Relaxed point defects in CaGeO3 (Cmcm)

Each is one defect in a periodic cell, named by the atoms that it adds and removes. Nearby atoms may have rearranged, and its site needn't be the most stable one. Unless it was free, the lattice is the bulk crystal's, which may come from another functional.

Y in place of one Ca atom (Ca15Ge16O48Y, charge -1), loosely relaxed in r2SCAN:
80
Lattice="-4.381 4.9909 7.1209 -4.381 4.9909 -7.1209 -2.9207 -9.9818 0" pbc="T T T"
Y -7.288 -2.415 -5.341
O -5.827 -0.677 -5.299
Ca -5.799 2.576 -5.321
O -4.372 4.383 -5.345
O -5.902 -3.695 -3.978
O -7.301 1.194 -3.897
O -4.38 1.244 -3.891
O -5.841 6.254 -3.933
Ge -7.303 -4.988 -3.557
Ge -8.773 -0.04 -3.499
Ge -5.823 -0.011 -3.529
Ge -2.912 0.01 -3.531
O -5.843 -6.204 -3.229
O -7.247 -1.285 -3.159
O -4.353 -1.236 -3.186
O -5.847 3.754 -3.222
O -4.388 -4.263 -1.94
O -7.333 -4.357 -1.808
Ca -8.772 -2.57 -1.755
Ca -5.853 -2.568 -1.757
Ca -2.891 -2.58 -1.775
O -8.756 0.639 -1.762
O -5.844 0.629 -1.764
O -2.91 0.678 -1.751
Ca -7.295 2.441 -1.781
Ca -4.411 2.439 -1.777
O -7.302 5.624 -1.806
Ca -4.387 -7.452 -1.718
O -4.367 -1.262 -0.353
O -2.683 -6.373 -0.293
O -6.072 -6.32 -0.333
O -10.225 -1.228 -0.334
O -7.331 -1.218 -0.336
O -1.432 -1.177 -0.35
O -8.71 3.745 -0.332
O -5.889 3.752 -0.335
Ge -4.424 -4.951 -0.003
Ge -8.753 0.008 0.008
Ge -5.843 -0.02 0.013
Ge -2.924 0.004 0.003
Ge -10.18 4.996 -0.002
Ge -7.3 4.993 0.007
Ge -4.426 5.004 0.01
O -6.114 -3.613 0.337
O -2.609 -3.607 0.337
O -5.903 6.242 0.344
O -10.198 1.249 0.361
O -7.29 1.248 0.351
O -4.406 1.209 0.358
O -1.438 1.306 0.383
O -8.704 6.228 0.35
Ca -4.361 -2.519 1.714
Ca -7.336 -2.444 1.813
O -5.828 -0.69 1.774
O -8.769 -0.624 1.779
O -2.914 -0.639 1.769
Ca -8.69 2.57 1.784
Ca -5.834 2.577 1.776
Ca -3.011 2.562 1.789
O -7.292 4.367 1.814
O -4.414 4.383 1.823
Ca -7.304 7.544 1.788
O -4.377 -5.835 1.985
O -5.819 -3.777 3.215
O -7.239 1.247 3.152
O -4.381 1.232 3.198
O -5.854 6.254 3.251
Ge -8.743 0.024 3.518
Ge -5.825 -0.017 3.536
Ge -2.922 0 3.548
Ge -7.307 -4.979 3.595
O -4.356 -1.264 3.877
O -7.301 -1.234 3.907
O -5.844 3.764 3.944
O -5.905 -6.241 4.001
Ca -5.8 -2.537 5.313
O -5.813 0.593 5.307
O -7.304 -4.286 5.357
Ca -4.394 2.413 5.361
Ge -7.29 -4.978 7.103

Y in place of one Ca atom (Ca31Ge32O96Y, charge +1), relaxed in r2SCAN:
160
Lattice="0 9.9818 7.1209 0 9.9818 -7.1209 -11.6828 0 7.1209" pbc="T T T"
O 0.001 9.364 -5.341
O -1.441 11.258 -3.923
Ge -2.93 9.989 -3.562
Ge 0.001 9.971 -3.547
O -4.38 8.745 -3.219
O -1.46 8.757 -3.22
O -1.452 5.618 -1.776
Ca -2.918 7.429 -1.78
O -5.84 10.617 -1.78
O -2.912 10.624 -1.79
Ca -4.382 12.423 -1.777
Ca -1.462 12.422 -1.762
O -1.452 15.599 -1.785
Ca 0.001 17.403 -1.787
O -2.923 3.746 -0.341
O 0.001 3.713 -0.314
O -7.3 8.745 -0.341
O -4.373 8.738 -0.346
O -1.456 8.736 -0.348
O -5.835 13.733 -0.343
O -2.916 13.734 -0.343
Ge -4.39 4.994 -0.001
Ge -1.474 4.985 -0.009
Ge -8.75 9.989 0.001
Ge -5.832 9.982 -0.001
Ge -2.916 9.981 -0.001
Ge -4.375 14.978 0
Ge -1.458 14.975 0.003
O -5.844 6.237 0.342
O -7.293 11.229 0.343
O -4.371 11.224 0.341
O -1.456 11.221 0.342
O -2.912 16.222 0.341
O 0.001 16.222 0.34
O -1.441 1.276 0.363
O -2.911 6.221 0.355
O 0.001 6.198 0.356
O -10.239 11.258 0.363
Ca -2.994 2.549 1.78
Y 0 2.537 1.78
Ca -5.872 2.556 1.78
O -1.441 4.292 1.78
O -7.311 4.363 1.78
O -4.39 4.36 1.781
Ca -10.222 7.549 1.78
Ca -7.301 7.548 1.78
Ca -4.381 7.546 1.78
Ca -1.46 7.55 1.78
O -5.838 9.349 1.78
O -2.916 9.345 1.78
O -8.767 9.364 1.78
Ca -8.686 12.531 1.78
Ca -5.809 12.538 1.78
Ca -2.909 12.536 1.78
Ca 0.001 12.534 1.78
O -7.29 14.342 1.78
O -4.37 14.345 1.78
O -1.454 14.34 1.78
Ca -4.379 17.53 1.78
Ca -1.459 17.53 1.78
O -2.914 19.346 1.78
O -4.388 1.247 3.217
O -11.681 6.241 3.22
O -8.768 6.24 3.219
O -5.844 6.237 3.218
O -2.911 6.221 3.206
O 0.001 6.198 3.205
O -7.293 11.229 3.217
O -4.371 11.224 3.22
O -1.456 11.221 3.218
O -10.239 11.258 3.197
O -8.769 16.203 3.206
O -5.837 16.219 3.218
O -2.913 16.222 3.219
Ge -10.223 4.993 3.558
Ge -7.306 4.996 3.56
Ge -4.39 4.994 3.562
Ge -1.473 4.985 3.568
Ge -8.75 9.989 3.559
Ge -5.832 9.982 3.561
Ge -2.916 9.981 3.562
Ge 0.001 9.979 3.56
Ge -10.207 14.967 3.569
Ge -7.29 14.975 3.561
Ge -4.375 14.978 3.561
Ge -1.458 14.975 3.557
O -2.923 3.746 3.902
O -8.765 3.752 3.904
O -5.845 3.752 3.904
O -7.3 8.745 3.901
O -4.373 8.739 3.907
O -1.456 8.736 3.908
O -10.221 8.757 3.901
O -11.681 13.694 3.875
O -8.757 13.727 3.901
O -5.835 13.733 3.903
O -2.916 13.734 3.904
O 0.001 13.733 3.909
O -7.307 18.72 3.907
Ca -10.218 2.44 5.322
Ca -7.299 2.441 5.337
O -10.228 5.618 5.346
O -7.305 5.631 5.343
O -4.376 5.63 5.339
Ca -11.682 7.421 5.348
Ca -8.762 7.429 5.341
Ca -5.84 7.431 5.341
Ca -2.918 7.429 5.341
O -11.682 10.622 5.335
O -8.769 10.623 5.331
O -5.84 10.617 5.341
O 0.001 10.622 5.346
Ca -7.298 12.423 5.344
Ca -4.382 12.423 5.337
Ca -1.463 12.422 5.322
O -10.228 15.6 5.337
O -7.305 15.612 5.338
O -4.376 15.612 5.344
Ca -8.762 17.411 5.34
Ca -5.84 17.413 5.341
O -8.769 0.642 5.35
O -2.912 10.623 5.351
Ca -10.218 12.422 5.36
O -8.758 3.745 6.78
O -10.225 8.736 6.773
O -7.307 8.739 6.774
O -4.38 8.744 6.78
O -1.46 8.757 6.78
O -11.681 13.733 6.773
O -8.764 13.734 6.777
O -5.845 13.733 6.778
O -10.221 18.739 6.78
Ge -10.207 4.985 7.113
Ge -7.291 4.994 7.119
Ge -11.681 9.979 7.121
Ge -8.764 9.981 7.119
Ge -5.849 9.982 7.12
Ge -2.93 9.989 7.123
Ge 0.001 9.971 7.107
Ge -10.223 14.975 7.124
Ge -7.306 14.978 7.12
O -8.769 6.222 7.476
O -5.837 6.237 7.463
O -10.225 11.221 7.463
O -7.31 11.224 7.462
O -4.388 11.229 7.464
O -8.768 16.222 7.462
O -10.24 4.292 8.901
Ca -7.3 7.546 8.901
Ca -10.221 7.55 8.901
O -11.682 9.343 8.901
O -8.764 9.345 8.901
O -5.843 9.349 8.901
Ca -8.771 12.536 8.901
O -10.227 14.34 8.901
O -10.225 11.221 10.339
O -7.31 11.225 10.341
Ge -8.764 9.981 10.683
Ge -5.849 9.982 10.682
O -10.225 8.736 11.029

Y in place of one Ge atom (Ca16Ge15O48Y, charge -1), loosely relaxed in r2SCAN:
80
Lattice="-4.381 4.9909 7.1209 -4.381 4.9909 -7.1209 -2.9207 -9.9818 0" pbc="T T T"
Ca -7.296 -2.425 -5.324
O -5.836 -0.637 -5.343
Ca -5.875 2.527 -5.317
O -4.389 4.203 -5.133
O -5.848 -3.768 -3.894
O -7.301 1.235 -3.915
O -4.391 1.238 -3.907
O -5.832 6.212 -3.898
Ge -4.383 -4.998 -3.555
Ge -5.838 0.002 -3.56
Ge -4.383 4.949 -3.494
Ge -7.299 4.984 -3.546
O -7.292 -1.247 -3.228
O -4.385 -1.244 -3.217
O -5.8 -6.247 -3.147
O -5.894 3.731 -3.133
Ca -4.402 -7.524 -1.788
O -7.296 -4.354 -1.766
O -4.381 -4.364 -1.775
Ca -8.73 -2.552 -1.801
Ca -5.836 -2.557 -1.782
Ca -2.953 -2.564 -1.791
O -8.744 0.632 -1.803
O -5.845 0.637 -1.792
O -2.935 0.634 -1.796
Ca -7.305 2.431 -1.762
Ca -4.384 2.422 -1.765
O -7.303 5.655 -1.777
O -9.99 -1.37 -0.358
O -1.695 -1.374 -0.351
O -8.74 3.785 -0.35
O -2.914 -6.255 -0.344
O -5.865 -6.217 -0.338
O -7.252 -1.243 -0.345
O -4.429 -1.243 -0.344
O -5.844 3.747 -0.338
Ge -4.388 -5.006 0.005
Ge -1.46 -4.991 0
Ge -8.709 0 -0.003
Ge -5.841 0 0.001
Ge -2.976 -0.001 0.003
Y -0.001 -0.002 0
Ge -7.296 5.006 -0.004
Ge -4.38 4.991 0
O -5.839 -3.746 0.338
O -7.254 1.242 0.344
O -4.431 1.244 0.346
O -5.818 6.216 0.338
O -8.769 6.256 0.345
O -2.943 -3.786 0.35
O -9.988 1.373 0.352
O -1.693 1.369 0.359
O -4.38 -5.655 1.778
Ca -7.298 -2.421 1.765
Ca -4.377 -2.431 1.762
O -8.747 -0.634 1.797
O -5.838 -0.637 1.793
O -2.938 -0.632 1.804
Ca -8.73 2.564 1.792
Ca -5.846 2.557 1.783
Ca -2.953 2.552 1.803
O -7.301 4.363 1.775
O -4.387 4.354 1.766
Ca -7.281 7.524 1.789
O -5.788 -3.732 3.133
O -5.882 6.247 3.147
O -7.297 1.245 3.218
O -4.39 1.247 3.229
Ge -4.383 -4.984 3.547
Ge -7.3 -4.948 3.495
Ge -5.845 -0.001 3.56
Ge -7.299 4.998 3.555
O -5.85 -6.211 3.899
O -7.291 -1.238 3.908
O -4.382 -1.234 3.915
O -5.835 3.768 3.895
O -7.293 -4.202 5.134
Ca -5.807 -2.527 5.317
O -5.847 0.637 5.343
Ca -4.387 2.426 5.325
